Relaxed surfaces of Ni2Pd13 (P-1)

Miller indices refer to the conventional cell with roughly a = 4.8 Å, b = 6.8 Å, c = 7.3 Å, alpha = 71.7°, beta = 84.0°, gamma = 89.8°. A slab's termination, or an adsorbate's site, needn't be the most stable one. Unless it was free, the lattice is the bulk crystal's, which may come from another functional.

A (11-2) slab (8 Ni and 52 Pd atoms, net moment 27.1 μB), relaxed in r2SCAN:
60
Lattice="8.1776 0 0 -3.9821 11.8653 0 0 0 21.1272" pbc="T T F"
Pd 1.386 2.381 7.194
Pd 4.132 2.365 7.226
Pd 6.828 2.406 7.186
Pd 2.838 4.725 7.183
Pd -0.057 4.821 7.178
Pd 4.293 7.032 7.161
Pd 1.489 7.111 7.231
Pd -2.56 9.429 7.188
Pd 0.131 9.458 7.199
Pd -3.938 11.805 7.241
Pd -1.213 11.848 7.223
Pd 1.504 11.849 7.218
Ni 5.5 4.729 7.318
Ni -1.28 7.133 7.317
Pd 2.925 9.423 7.304
Pd 0.016 3.174 9.436
Pd 1.399 5.543 9.435
Pd -1.358 5.553 9.414
Pd 4.11 5.559 9.433
Pd 0.08 7.906 9.434
Ni 2.782 7.903 9.399
Pd 5.467 7.958 9.418
Ni 4.186 10.308 9.409
Pd 1.368 0.79 9.457
Pd 6.835 0.774 9.458
Pd 5.469 3.134 9.484
Pd 2.75 3.153 9.471
Pd -1.258 10.302 9.489
Pd 1.504 10.253 9.459
Pd 4.145 0.754 9.588
Pd 4.061 8.767 11.54
Pd 2.737 6.386 11.644
Pd -2.695 11.084 11.638
Pd -0.051 1.615 11.693
Pd 2.74 1.562 11.71
Ni 5.425 1.617 11.729
Pd 1.387 3.967 11.713
Pd 4.097 3.961 11.695
Pd 6.808 3.978 11.693
Pd 0.013 6.346 11.691
Pd 5.457 6.368 11.656
Pd -1.339 8.73 11.671
Pd 1.372 8.746 11.669
Ni 0.038 11.078 11.718
Pd 2.721 11.133 11.668
Pd 5.281 0.097 13.823
Ni 1.309 2.388 13.81
Ni 2.707 4.792 13.809
Pd 2.589 0.091 13.939
Pd 8.075 0.062 13.929
Pd 6.717 2.41 13.896
Pd 0.086 4.7 13.949
Pd 5.369 4.795 13.944
Pd -1.357 7.139 13.933
Pd 1.379 7.115 13.941
Pd 4.074 7.156 13.901
Pd -2.74 9.538 13.904
Pd 2.721 9.537 13.91
Pd -0.015 9.58 13.886
Pd 3.914 2.489 13.967

A (11-2) slab with OH added as an adsorbate (1 H, 8 Ni, 1 O and 52 Pd atoms, net moment 28.4 μB), relaxed in r2SCAN with the first 30 atoms held:
62
Lattice="8.1776 0 0 -3.9821 11.8653 0 0 0 21.1272" pbc="T T F"
Pd 1.386 2.381 5.944
Pd 6.828 2.406 5.936
Pd 2.838 4.725 5.933
Pd -0.057 4.821 5.928
Pd 4.293 7.032 5.911
Pd -2.56 9.429 5.938
Pd 0.131 9.458 5.949
Pd 4.132 2.365 5.976
Pd 1.489 7.111 5.981
Pd -3.938 11.805 5.991
Pd -1.213 11.848 5.973
Pd 1.504 11.849 5.968
Ni 5.5 4.729 6.068
Ni -1.28 7.133 6.067
Pd 2.925 9.423 6.054
Ni 2.782 7.903 8.149
Pd 1.368 0.79 8.207
Pd 6.835 0.774 8.208
Pd 5.469 3.134 8.234
Pd 0.016 3.174 8.186
Pd 2.75 3.153 8.221
Pd 1.399 5.543 8.185
Pd -1.358 5.553 8.164
Pd 4.11 5.559 8.183
Pd 0.08 7.906 8.184
Pd 5.467 7.958 8.168
Pd -1.258 10.302 8.239
Pd 1.504 10.253 8.209
Ni 4.186 10.308 8.159
Pd 4.145 0.754 8.338
Pd 4.073 8.758 10.293
Pd -0.021 1.618 10.447
Pd 6.804 3.972 10.424
Pd 0.015 6.352 10.427
Pd 2.737 6.369 10.419
Pd 5.455 6.371 10.403
Pd -1.326 8.734 10.413
Pd 1.388 8.742 10.407
Pd -2.675 11.08 10.38
Pd 2.75 11.128 10.401
Pd 2.732 1.569 10.464
Ni 5.427 1.614 10.499
Pd 1.391 3.967 10.505
Pd 4.087 3.965 10.45
Ni 0.063 11.082 10.459
Pd 5.354 0.052 12.573
Ni 1.227 2.368 12.577
Pd 6.775 2.398 12.642
Ni 2.694 4.905 12.579
Pd 0.012 9.571 12.634
Pd 2.65 0.031 12.661
Pd 8.131 0.054 12.668
Pd 4.083 2.387 12.693
Pd -0.028 4.793 12.673
Pd 5.411 4.803 12.671
Pd 4.068 7.15 12.665
Pd -1.368 7.172 12.681
Pd 1.367 7.16 12.69
Pd -2.722 9.53 12.653
Pd 2.747 9.541 12.651
O 2.349 3.413 13.79
H 2.238 3.487 14.744

A (11-2) slab with O2H added as an adsorbate (1 H, 8 Ni, 2 O and 52 Pd atoms, net moment 28.4 μB), relaxed in r2SCAN with the first 30 atoms held:
63
Lattice="8.1776 0 0 -3.9821 11.8653 0 0 0 21.1272" pbc="T T F"
Pd 1.386 2.381 5.944
Pd 6.828 2.406 5.936
Pd 2.838 4.725 5.933
Pd -0.057 4.821 5.928
Pd 4.293 7.032 5.911
Pd -2.56 9.429 5.938
Pd 0.131 9.458 5.949
Pd 4.132 2.365 5.976
Pd 1.489 7.111 5.981
Pd -3.938 11.805 5.991
Pd -1.213 11.848 5.973
Pd 1.504 11.849 5.968
Ni 5.5 4.729 6.068
Ni -1.28 7.133 6.067
Pd 2.925 9.423 6.054
Ni 2.782 7.903 8.149
Pd 1.368 0.79 8.207
Pd 6.835 0.774 8.208
Pd 5.469 3.134 8.234
Pd 0.016 3.174 8.186
Pd 2.75 3.153 8.221
Pd 1.399 5.543 8.185
Pd -1.358 5.553 8.164
Pd 4.11 5.559 8.183
Pd 0.08 7.906 8.184
Pd 5.467 7.958 8.168
Pd -1.258 10.302 8.239
Pd 1.504 10.253 8.209
Ni 4.186 10.308 8.159
Pd 4.145 0.754 8.338
Pd 4.06 8.777 10.283
Pd -0.045 1.621 10.444
Pd 4.092 3.974 10.438
Pd 6.809 3.981 10.447
Pd 2.735 6.401 10.383
Pd 5.455 6.377 10.402
Pd -1.336 8.729 10.416
Pd 1.369 8.748 10.41
Pd -2.694 11.086 10.381
Pd 2.711 11.145 10.407
Pd 2.723 1.575 10.474
Ni 5.431 1.638 10.492
Pd 1.383 3.966 10.458
Pd 0.011 6.325 10.479
Ni 0.034 11.088 10.453
Ni 2.789 4.856 12.524
Pd 5.262 0.09 12.561
Ni 1.322 2.389 12.61
Pd 6.662 2.386 12.634
Pd 4.087 7.188 12.645
Pd -0.015 9.599 12.632
Pd 8.071 0.041 12.651
Pd 2.586 0.091 12.687
Pd 3.91 2.509 12.703
Pd 0.134 4.79 12.735
Pd 5.379 4.825 12.679
Pd -1.349 7.169 12.686
Pd 1.394 7.185 12.686
Pd -2.734 9.549 12.651
Pd 2.723 9.553 12.652
O 0.756 3.295 14.184
O -0.494 2.713 14.757
H -0.15 1.882 15.123

A (11-2) slab with O2H added as an adsorbate (1 H, 8 Ni, 2 O and 52 Pd atoms, net moment 28.5 μB), relaxed in r2SCAN with the first 30 atoms held:
63
Lattice="8.1776 0 0 -3.9821 11.8653 0 0 0 21.1272" pbc="T T F"
Pd 1.386 2.381 5.944
Pd 6.828 2.406 5.936
Pd 2.838 4.725 5.933
Pd -0.057 4.821 5.928
Pd 4.293 7.032 5.911
Pd -2.56 9.429 5.938
Pd 0.131 9.458 5.949
Pd 4.132 2.365 5.976
Pd 1.489 7.111 5.981
Pd -3.938 11.805 5.991
Pd -1.213 11.848 5.973
Pd 1.504 11.849 5.968
Ni 5.5 4.729 6.068
Ni -1.28 7.133 6.067
Pd 2.925 9.423 6.054
Ni 2.782 7.903 8.149
Pd 1.368 0.79 8.207
Pd 6.835 0.774 8.208
Pd 5.469 3.134 8.234
Pd 0.016 3.174 8.186
Pd 2.75 3.153 8.221
Pd 1.399 5.543 8.185
Pd -1.358 5.553 8.164
Pd 4.11 5.559 8.183
Pd 0.08 7.906 8.184
Pd 5.467 7.958 8.168
Pd -1.258 10.302 8.239
Pd 1.504 10.253 8.209
Ni 4.186 10.308 8.159
Pd 4.145 0.754 8.338
Pd 4.059 8.773 10.284
Pd 4.099 3.964 10.431
Pd 6.814 3.987 10.436
Pd 2.734 6.397 10.383
Pd 5.454 6.375 10.401
Pd -1.339 8.73 10.415
Pd 1.368 8.748 10.411
Pd -2.702 11.087 10.378
Pd 2.717 11.143 10.411
Pd -0.038 1.626 10.451
Pd 2.724 1.574 10.467
Ni 5.411 1.616 10.472
Pd 1.392 3.969 10.463
Pd 0.011 6.331 10.47
Ni 0.033 11.084 10.46
Ni 2.744 4.837 12.527
Pd 5.265 0.094 12.566
Ni 1.277 2.397 12.633
Pd 6.66 2.399 12.599
Pd 4.072 7.175 12.646
Pd -2.746 9.544 12.645
Pd -0.019 9.59 12.633
Pd 2.586 0.078 12.668
Pd 8.059 0.053 12.668
Pd 3.902 2.504 12.707
Pd 0.086 4.752 12.722
Pd 5.362 4.816 12.677
Pd -1.365 7.166 12.685
Pd 1.379 7.163 12.687
Pd 2.715 9.548 12.651
O 1.091 2.571 14.458
O 0.534 3.91 14.756
H -0.292 3.665 15.198

A (11-2) slab with O2H added as an adsorbate (1 H, 8 Ni, 2 O and 52 Pd atoms, net moment 28.6 μB), relaxed in r2SCAN with the first 30 atoms held:
63
Lattice="8.1776 0 0 -3.9821 11.8653 0 0 0 21.1272" pbc="T T F"
Pd 1.386 2.381 5.944
Pd 6.828 2.406 5.936
Pd 2.838 4.725 5.933
Pd -0.057 4.821 5.928
Pd 4.293 7.032 5.911
Pd -2.56 9.429 5.938
Pd 0.131 9.458 5.949
Pd 4.132 2.365 5.976
Pd 1.489 7.111 5.981
Pd -3.938 11.805 5.991
Pd -1.213 11.848 5.973
Pd 1.504 11.849 5.968
Ni 5.5 4.729 6.068
Ni -1.28 7.133 6.067
Pd 2.925 9.423 6.054
Ni 2.782 7.903 8.149
Pd 1.368 0.79 8.207
Pd 6.835 0.774 8.208
Pd 5.469 3.134 8.234
Pd 0.016 3.174 8.186
Pd 2.75 3.153 8.221
Pd 1.399 5.543 8.185
Pd -1.358 5.553 8.164
Pd 4.11 5.559 8.183
Pd 0.08 7.906 8.184
Pd 5.467 7.958 8.168
Pd -1.258 10.302 8.239
Pd 1.504 10.253 8.209
Ni 4.186 10.308 8.159
Pd 4.145 0.754 8.338
Pd 4.056 8.765 10.284
Pd -0.052 1.621 10.449
Pd 4.084 3.969 10.436
Pd 6.794 3.975 10.442
Pd 0.006 6.347 10.428
Pd 2.729 6.389 10.388
Pd 5.45 6.373 10.403
Pd -1.341 8.734 10.413
Pd 1.368 8.746 10.409
Pd -2.709 11.083 10.375
Ni 0.041 11.083 10.45
Pd 2.733 11.138 10.432
Pd 2.728 1.576 10.466
Ni 5.433 1.642 10.508
Pd 1.378 3.966 10.47
Pd 2.598 0.063 12.647
Pd 5.259 0.082 12.56
Ni 1.312 2.413 12.616
Ni 2.705 4.804 12.552
Pd -2.746 9.516 12.64
Pd -0.022 9.569 12.634
Pd 6.713 2.424 12.673
Pd 3.925 2.49 12.699
Pd 0.062 4.774 12.677
Pd 5.346 4.811 12.682
Pd 1.367 7.133 12.683
Pd -1.371 7.154 12.679
Pd 4.059 7.151 12.653
Pd 2.702 9.508 12.653
Pd 4.063 11.864 12.686
O 0.316 2.379 14.22
O 0.187 0.979 14.737
H 1.087 0.821 15.064

A (11-2) slab with C added as an adsorbate (1 C, 8 Ni and 52 Pd atoms, net moment 24.4 μB), relaxed in r2SCAN with the first 30 atoms held:
61
Lattice="8.1776 0 0 -3.9821 11.8653 0 0 0 21.1272" pbc="T T F"
Pd 1.386 2.381 5.944
Pd 6.828 2.406 5.936
Pd 2.838 4.725 5.933
Pd -0.057 4.821 5.928
Pd 4.293 7.032 5.911
Pd -2.56 9.429 5.938
Pd 0.131 9.458 5.949
Pd 4.132 2.365 5.976
Pd 1.489 7.111 5.981
Pd -3.938 11.805 5.991
Pd -1.213 11.848 5.973
Pd 1.504 11.849 5.968
Ni 5.5 4.729 6.068
Ni -1.28 7.133 6.067
Pd 2.925 9.423 6.054
Ni 2.782 7.903 8.149
Pd 1.368 0.79 8.207
Pd 6.835 0.774 8.208
Pd 5.469 3.134 8.234
Pd 0.016 3.174 8.186
Pd 2.75 3.153 8.221
Pd 1.399 5.543 8.185
Pd -1.358 5.553 8.164
Pd 4.11 5.559 8.183
Pd 0.08 7.906 8.184
Pd 5.467 7.958 8.168
Pd -1.258 10.302 8.239
Pd 1.504 10.253 8.209
Ni 4.186 10.308 8.159
Pd 4.145 0.754 8.338
Pd 4.05 8.795 10.286
Pd -0.089 1.601 10.429
Pd 4.139 3.972 10.443
Pd 2.749 6.431 10.363
Pd 5.464 6.382 10.403
Pd -1.356 8.741 10.424
Pd 1.351 8.76 10.409
Pd -2.724 11.096 10.385
Pd 2.676 11.147 10.424
Pd 2.749 1.542 10.459
Ni 5.395 1.63 10.458
Pd 1.437 3.949 10.532
Pd -1.339 3.993 10.451
Pd 0.025 6.347 10.451
Ni 0.012 11.078 10.455
C 1.884 3.696 12.534
Pd 5.172 0.16 12.56
Ni 1.068 2.145 12.613
Pd 6.582 2.413 12.624
Ni 2.897 5.109 12.585
Pd 4.141 7.255 12.647
Pd -0.035 9.618 12.638
Pd 7.956 0.031 12.696
Pd 2.521 0.065 12.705
Pd 5.465 4.858 12.701
Pd -1.305 7.168 12.69
Pd 1.405 7.209 12.682
Pd -2.745 9.589 12.666
Pd 2.681 9.559 12.659
Pd 3.7 2.62 12.783
Pd 0.132 4.706 12.8

A (11-2) slab with C added as an adsorbate (1 C, 8 Ni and 52 Pd atoms, net moment 24.8 μB), relaxed in r2SCAN with the first 30 atoms held:
61
Lattice="8.1776 0 0 -3.9821 11.8653 0 0 0 21.1272" pbc="T T F"
Pd 1.386 2.381 5.944
Pd 6.828 2.406 5.936
Pd 2.838 4.725 5.933
Pd -0.057 4.821 5.928
Pd 4.293 7.032 5.911
Pd -2.56 9.429 5.938
Pd 0.131 9.458 5.949
Pd 4.132 2.365 5.976
Pd 1.489 7.111 5.981
Pd -3.938 11.805 5.991
Pd -1.213 11.848 5.973
Pd 1.504 11.849 5.968
Ni 5.5 4.729 6.068
Ni -1.28 7.133 6.067
Pd 2.925 9.423 6.054
Ni 2.782 7.903 8.149
Pd 1.368 0.79 8.207
Pd 6.835 0.774 8.208
Pd 5.469 3.134 8.234
Pd 0.016 3.174 8.186
Pd 2.75 3.153 8.221
Pd 1.399 5.543 8.185
Pd -1.358 5.553 8.164
Pd 4.11 5.559 8.183
Pd 0.08 7.906 8.184
Pd 5.467 7.958 8.168
Pd -1.258 10.302 8.239
Pd 1.504 10.253 8.209
Ni 4.186 10.308 8.159
Pd 4.145 0.754 8.338
Pd 4.07 8.764 10.312
Pd -0.057 1.608 10.431
Pd 1.355 3.936 10.435
Pd 4.109 3.929 10.441
Pd 6.802 3.981 10.436
Pd 5.456 6.371 10.422
Pd -1.335 8.736 10.418
Pd 1.376 8.754 10.438
Pd -2.683 11.093 10.387
Pd 2.732 11.129 10.401
Pd 2.74 1.559 10.459
Ni 5.437 1.608 10.469
Pd 2.738 6.344 10.469
Pd 0.019 6.356 10.457
Ni 0.046 11.089 10.458
C 2.711 6.19 12.419
Pd 5.318 0.087 12.573
Ni 1.295 2.348 12.557
Pd 6.736 2.404 12.642
Ni 2.66 4.472 12.573
Pd -0.026 9.638 12.637
Pd 2.606 0.121 12.712
Pd 8.097 0.083 12.678
Pd 3.992 2.405 12.713
Pd 0.043 4.697 12.692
Pd 5.393 4.784 12.692
Pd -1.368 7.17 12.688
Pd -2.716 9.602 12.658
Pd 2.731 9.615 12.667
Pd 1.256 7.27 12.896
Pd 4.178 7.27 12.865

A (11-2) slab (8 Ni and 52 Pd atoms, net moment 28 μB), relaxed in r2SCAN with the first 30 atoms held:
60
Lattice="8.1776 0 0 -3.9821 11.8653 0 0 0 21.1272" pbc="T T F"
Pd 1.386 2.381 5.944
Pd 6.828 2.406 5.936
Pd 2.838 4.725 5.933
Pd -0.057 4.821 5.928
Pd 4.293 7.032 5.911
Pd -2.56 9.429 5.938
Pd 0.131 9.458 5.949
Pd 4.132 2.365 5.976
Pd 1.489 7.111 5.981
Pd -3.938 11.805 5.991
Pd -1.213 11.848 5.973
Pd 1.504 11.849 5.968
Ni 5.5 4.729 6.068
Ni -1.28 7.133 6.067
Pd 2.925 9.423 6.054
Ni 2.782 7.903 8.149
Pd 1.368 0.79 8.207
Pd 6.835 0.774 8.208
Pd 5.469 3.134 8.234
Pd 0.016 3.174 8.186
Pd 2.75 3.153 8.221
Pd 1.399 5.543 8.185
Pd -1.358 5.553 8.164
Pd 4.11 5.559 8.183
Pd 0.08 7.906 8.184
Pd 5.467 7.958 8.168
Pd -1.258 10.302 8.239
Pd 1.504 10.253 8.209
Ni 4.186 10.308 8.159
Pd 4.145 0.754 8.338
Pd 4.061 8.772 10.288
Pd -0.053 1.62 10.439
Pd 4.092 3.968 10.443
Pd 6.803 3.983 10.441
Pd 0.011 6.351 10.437
Pd 2.736 6.392 10.391
Pd 5.454 6.374 10.404
Pd -1.34 8.734 10.418
Pd 1.371 8.749 10.417
Pd -2.697 11.087 10.386
Pd 2.717 11.139 10.416
Pd 2.736 1.568 10.458
Ni 5.419 1.621 10.477
Pd 1.382 3.973 10.458
Ni 0.037 11.083 10.467
Pd 5.279 0.106 12.571
Ni 1.302 2.395 12.555
Pd 6.716 2.416 12.641
Ni 2.711 4.805 12.553
Pd 4.071 7.163 12.649
Pd -0.015 9.588 12.634
Pd 2.591 0.097 12.685
Pd 8.077 0.068 12.674
Pd 3.912 2.5 12.713
Pd 0.087 4.708 12.695
Pd 5.37 4.806 12.689
Pd -1.356 7.146 12.68
Pd 1.376 7.123 12.689
Pd -2.742 9.544 12.651
Pd 2.72 9.545 12.656

A (11-2) slab with CH3 added as an adsorbate (1 C, 3 H, 8 Ni and 52 Pd atoms, net moment 27.3 μB), relaxed in r2SCAN with the first 30 atoms held:
64
Lattice="8.1776 0 0 -3.9821 11.8653 0 0 0 21.1272" pbc="T T F"
Pd 1.386 2.381 5.944
Pd 6.828 2.406 5.936
Pd 2.838 4.725 5.933
Pd -0.057 4.821 5.928
Pd 4.293 7.032 5.911
Pd -2.56 9.429 5.938
Pd 0.131 9.458 5.949
Pd 4.132 2.365 5.976
Pd 1.489 7.111 5.981
Pd -3.938 11.805 5.991
Pd -1.213 11.848 5.973
Pd 1.504 11.849 5.968
Ni 5.5 4.729 6.068
Ni -1.28 7.133 6.067
Pd 2.925 9.423 6.054
Ni 2.782 7.903 8.149
Pd 1.368 0.79 8.207
Pd 6.835 0.774 8.208
Pd 5.469 3.134 8.234
Pd 0.016 3.174 8.186
Pd 2.75 3.153 8.221
Pd 1.399 5.543 8.185
Pd -1.358 5.553 8.164
Pd 4.11 5.559 8.183
Pd 0.08 7.906 8.184
Pd 5.467 7.958 8.168
Pd -1.258 10.302 8.239
Pd 1.504 10.253 8.209
Ni 4.186 10.308 8.159
Pd 4.145 0.754 8.338
Pd 4.064 8.766 10.289
Pd -0.05 1.619 10.432
Pd 6.809 3.982 10.439
Pd 0.016 6.347 10.431
Pd 2.739 6.377 10.408
Pd 5.458 6.373 10.395
Pd -1.335 8.734 10.415
Pd 1.377 8.742 10.414
Pd -2.695 11.086 10.382
Pd 2.721 11.136 10.412
Pd 2.741 1.567 10.451
Ni 5.421 1.624 10.477
Pd 1.392 3.974 10.47
Pd 4.088 3.974 10.453
Ni 0.042 11.081 10.465
Ni 1.305 2.366 12.539
Pd 5.284 0.106 12.569
Pd 6.725 2.407 12.637
Pd 4.089 7.174 12.639
Pd -2.733 9.544 12.648
Pd -0.005 9.585 12.632
Pd 2.598 0.089 12.677
Pd 8.082 0.064 12.672
Pd 3.914 2.5 12.706
Pd 0.085 4.698 12.689
Ni 2.714 4.825 12.686
Pd 5.395 4.802 12.676
Pd -1.345 7.15 12.669
Pd 1.39 7.131 12.68
Pd 2.726 9.555 12.654
C 2.63 4.872 14.601
H 1.593 4.758 14.931
H 3.23 4.036 14.971
H 3.038 5.817 14.968

A (11-2) slab with CH3 added as an adsorbate (1 C, 3 H, 8 Ni and 52 Pd atoms, net moment 27.5 μB), relaxed in r2SCAN with the first 30 atoms held:
64
Lattice="8.1776 0 0 -3.9821 11.8653 0 0 0 21.1272" pbc="T T F"
Pd 1.386 2.381 5.944
Pd 6.828 2.406 5.936
Pd 2.838 4.725 5.933
Pd -0.057 4.821 5.928
Pd 4.293 7.032 5.911
Pd -2.56 9.429 5.938
Pd 0.131 9.458 5.949
Pd 4.132 2.365 5.976
Pd 1.489 7.111 5.981
Pd -3.938 11.805 5.991
Pd -1.213 11.848 5.973
Pd 1.504 11.849 5.968
Ni 5.5 4.729 6.068
Ni -1.28 7.133 6.067
Pd 2.925 9.423 6.054
Ni 2.782 7.903 8.149
Pd 1.368 0.79 8.207
Pd 6.835 0.774 8.208
Pd 5.469 3.134 8.234
Pd 0.016 3.174 8.186
Pd 2.75 3.153 8.221
Pd 1.399 5.543 8.185
Pd -1.358 5.553 8.164
Pd 4.11 5.559 8.183
Pd 0.08 7.906 8.184
Pd 5.467 7.958 8.168
Pd -1.258 10.302 8.239
Pd 1.504 10.253 8.209
Ni 4.186 10.308 8.159
Pd 4.145 0.754 8.338
Pd 4.058 8.76 10.29
Pd 6.797 3.975 10.419
Pd 0.008 6.358 10.424
Pd 2.735 6.356 10.437
Pd 5.449 6.371 10.404
Pd -1.339 8.735 10.414
Pd 1.379 8.74 10.413
Pd -2.69 11.086 10.382
Pd 2.729 11.14 10.414
Pd -0.023 1.628 10.464
Pd 2.747 1.564 10.47
Ni 5.418 1.622 10.463
Pd 1.376 3.972 10.466
Pd 4.089 3.953 10.454
Ni 0.046 11.08 10.453
Pd 5.285 0.108 12.555
Ni 1.248 2.406 12.573
Pd 6.716 2.418 12.635
Ni 2.676 4.819 12.589
Pd -2.75 9.543 12.649
Pd -0.012 9.587 12.627
Pd 2.605 0.052 12.682
Pd 8.085 0.082 12.675
Pd -0.038 4.777 12.653
Pd 5.387 4.816 12.682
Pd 1.365 7.122 12.693
Pd -1.379 7.175 12.682
Pd 4.051 7.159 12.663
Pd 2.718 9.547 12.651
Pd 3.913 2.487 12.773
C 2.537 3.314 14.182
H 1.545 2.865 14.42
H 2.416 4.401 14.42
H 3.222 2.933 14.951

A (11-2) slab with CH3 added as an adsorbate (1 C, 3 H, 8 Ni and 52 Pd atoms, net moment 27.6 μB), relaxed in r2SCAN with the first 30 atoms held:
64
Lattice="8.1776 0 0 -3.9821 11.8653 0 0 0 21.1272" pbc="T T F"
Pd 1.386 2.381 5.944
Pd 6.828 2.406 5.936
Pd 2.838 4.725 5.933
Pd -0.057 4.821 5.928
Pd 4.293 7.032 5.911
Pd -2.56 9.429 5.938
Pd 0.131 9.458 5.949
Pd 4.132 2.365 5.976
Pd 1.489 7.111 5.981
Pd -3.938 11.805 5.991
Pd -1.213 11.848 5.973
Pd 1.504 11.849 5.968
Ni 5.5 4.729 6.068
Ni -1.28 7.133 6.067
Pd 2.925 9.423 6.054
Ni 2.782 7.903 8.149
Pd 1.368 0.79 8.207
Pd 6.835 0.774 8.208
Pd 5.469 3.134 8.234
Pd 0.016 3.174 8.186
Pd 2.75 3.153 8.221
Pd 1.399 5.543 8.185
Pd -1.358 5.553 8.164
Pd 4.11 5.559 8.183
Pd 0.08 7.906 8.184
Pd 5.467 7.958 8.168
Pd -1.258 10.302 8.239
Pd 1.504 10.253 8.209
Ni 4.186 10.308 8.159
Pd 4.145 0.754 8.338
Pd 4.063 8.771 10.286
Pd -0.044 1.617 10.447
Pd 4.092 3.97 10.438
Pd 6.81 3.982 10.438
Pd 2.737 6.394 10.384
Pd 5.457 6.372 10.401
Pd -1.334 8.722 10.418
Pd 1.371 8.739 10.413
Pd -2.693 11.082 10.384
Pd 2.719 11.135 10.411
Pd 2.724 1.571 10.472
Ni 5.418 1.615 10.473
Pd 1.381 3.967 10.459
Pd 0.011 6.323 10.477
Ni 0.037 11.08 10.459
Ni 2.777 4.823 12.528
Pd 5.275 0.088 12.566
Ni 1.322 2.401 12.617
Pd 6.68 2.394 12.615
Pd 4.086 7.17 12.644
Pd -0.012 9.584 12.634
Pd 8.076 0.049 12.664
Pd 2.59 0.094 12.683
Pd 3.936 2.493 12.699
Pd 5.38 4.81 12.685
Pd -1.346 7.143 12.688
Pd 1.388 7.136 12.69
Pd -2.733 9.543 12.651
Pd 2.724 9.54 12.653
Pd 0.126 4.695 12.768
C 0.586 3.466 14.406
H 1.222 2.538 14.451
H -0.363 3.193 14.873
H 1.126 4.188 15.023
